Relaxed crystal structures

Ba3IrAu (P21/m), relaxed in optB86b-vdW:
{"group": "P2_1/m", "cell": {"a": 8.923, "b": 4.725, "c": 9.09, "beta": 115.05}, "sites": [["Ba", "2e", 0.0765, 0.25, 0.2228], ["Ba", "2e", 0.3068, 0.25, 0.9036], ["Ba", "2e", 0.6438, 0.25, 0.4166], ["Ir", "2e", 0.031, 0.25, 0.5398], ["Au", "2e", 0.6596, 0.25, 0.82]]}

Ba3IrAu (R3), relaxed in optB86b-vdW:
{"group": "R3", "cell": {"a": 9.619, "c": 18.683}, "sites": [["Ba", "3a", 0, 0, 0], ["Ba", "3a", 0, 0, 0.1823], ["Ba", "3a", 0, 0, 0.7835], ["Ba", "9b", 0.0813, 0.4009, 0.07], ["Ba", "9b", 0.9245, 0.5975, 0.9229], ["Ir", "9b", 0.3117, 0.2584, 0.0913], ["Au", "9b", 0.6889, 0.7473, 0.8947]]}

Ba4Ga3Si (Pmm2), relaxed in optB86b-vdW:
{"group": "Pmm2", "cell": {"a": 4.378, "b": 4.921, "c": 12.398}, "sites": [["Ba", "1a", 0, 0, 0], ["Ba", "1b", 0, 0.5, 0.4971], ["Ba", "1c", 0.5, 0, 0.2782], ["Ba", "1d", 0.5, 0.5, 0.791], ["Ga", "1a", 0, 0, 0.6995], ["Ga", "1b", 0, 0.5, 0.1983], ["Ga", "1c", 0.5, 0, 0.5876], ["Si", "1d", 0.5, 0.5, 0.0787]]}

Ba3CaSi2 (Ibam), relaxed in optB86b-vdW:
{"group": "Ibam", "cell": {"a": 7.405, "b": 16.109, "c": 7.14}, "sites": [["Ba", "4a", 0, 0, 0.25], ["Ba", "8j", 0.2217, 0.3145, 0], ["Ca", "4b", 0.5, 0, 0.25], ["Si", "8j", 0.2251, 0.6158, 0]]}

Ba3CaSi2 (P21/m), relaxed in optB86b-vdW:
{"group": "P2_1/m", "cell": {"a": 8.41, "b": 5.13, "c": 9.552, "beta": 88.22}, "sites": [["Ba", "2e", 0.0149, 0.25, 0.6829], ["Ba", "2e", 0.5346, 0.25, 0.8302], ["Ba", "2e", 0.6541, 0.25, 0.4134], ["Ca", "2e", 0.1375, 0.25, 0.0687], ["Si", "2e", 0.2564, 0.25, 0.3743], ["Si", "2e", 0.7776, 0.25, 0.0879]]}

BaMg2Si2 (I4/mmm), relaxed in optB86b-vdW:
{"group": "I4/mmm", "cell": {"a": 4.627, "c": 11.018}, "sites": [["Ba", "2a", 0, 0, 0], ["Mg", "4d", 0, 0.5, 0.25], ["Si", "4e", 0, 0, 0.3879]]}

BaZnSi (P63/mmc), relaxed in optB86b-vdW:
{"group": "P6_3/mmc", "cell": {"a": 4.345, "c": 9.681}, "sites": [["Ba", "2a", 0, 0, 0], ["Zn", "2c", "1/3", "2/3", 0.25], ["Si", "2d", "1/3", "2/3", 0.75]]}

Ba4Ga3Si (Amm2), relaxed in optB86b-vdW:
{"group": "Amm2", "cell": {"a": 8.739, "b": 4.928, "c": 12.375}, "sites": [["Ba", "2a", 0, 0, 0], ["Ba", "2b", 0.5, 0, -0.0015], ["Ba", "4c", 0.2409, 0, 0.2861], ["Si", "2a", 0, 0, 0.6999], ["Ga", "2b", 0.5, 0, 0.7034], ["Ga", "4c", 0.2455, 0, 0.5857]]}
